Relaxed crystal structures

ZrF4 (P21/c), relaxed in r2SCAN0:
{"group": "P2_1/c", "cell": {"a": 5.565, "b": 5.569, "c": 7.936, "beta": 106.01}, "sites": [["Zr", "4e", 0.2119, 0.1669, 0.1703], ["F", "4e", 0.0052, 0.0399, 0.7089], ["F", "4e", 0.1406, 0.6574, 0.5214], ["F", "4e", 0.312, 0.241, 0.4514], ["F", "4e", 0.4825, 0.0435, 0.7344]]}

Cs2ZrF6 (P-3m1), relaxed in r2SCAN0:
{"group": "P-3m1", "cell": {"a": 6.383, "c": 4.962}, "sites": [["Zr", "1a", 0, 0, 0], ["Cs", "2d", "1/3", "2/3", 0.696], ["F", "6i", 0.1515, 0.8485, 0.2224]]}

RbNaZrF6 (F-43m), relaxed in r2SCAN0:
{"group": "F-43m", "cell": {"a": 8.569}, "sites": [["Zr", "4a", 0, 0, 0], ["Na", "4b", 0.5, 0.5, 0.5], ["Rb", "4c", 0.25, 0.25, 0.25], ["F", "24f", 0.2338, 0, 0]]}

CsKZrF6 (F-43m), relaxed in r2SCAN0:
{"group": "F-43m", "cell": {"a": 9.219}, "sites": [["Zr", "4a", 0, 0, 0], ["K", "4b", 0.5, 0.5, 0.5], ["Cs", "4c", 0.25, 0.25, 0.25], ["F", "24f", 0.2175, 0, 0]]}

RbNaZrF6 (Pnma), relaxed in r2SCAN0:
{"group": "Pnma", "cell": {"a": 8.412, "b": 6.141, "c": 12.375}, "sites": [["Zr", "4c", 0.2552, 0.25, 0.3781], ["Na", "4c", 0.7612, 0.25, 0.3948], ["Rb", "4c", 0.4801, 0.25, 0.6593], ["F", "4c", 0.0225, 0.25, 0.3967], ["F", "4c", -0.0055, 0.25, 0.1354], ["F", "8d", 0.2891, 0.0177, 0.4895], ["F", "8d", 0.2533, 0.0236, 0.2603]]}

RbNaZrF6 (C2/m), relaxed in r2SCAN0:
{"group": "C2/m", "cell": {"a": 11.45, "b": 6.486, "c": 6.754, "beta": 82.01}, "sites": [["Zr", "4i", 0.0574, 0, 0.2311], ["Na", "4i", 0.3467, 0, 0.9877], ["Rb", "4i", 0.3381, 0, 0.5011], ["F", "4i", 0.8982, 0, 0.0751], ["F", "4i", 0.9027, 0, 0.4691], ["F", "8j", 0.2065, 0.189, 0.2061], ["F", "8j", 1.0004, 0.2963, 0.2299]]}
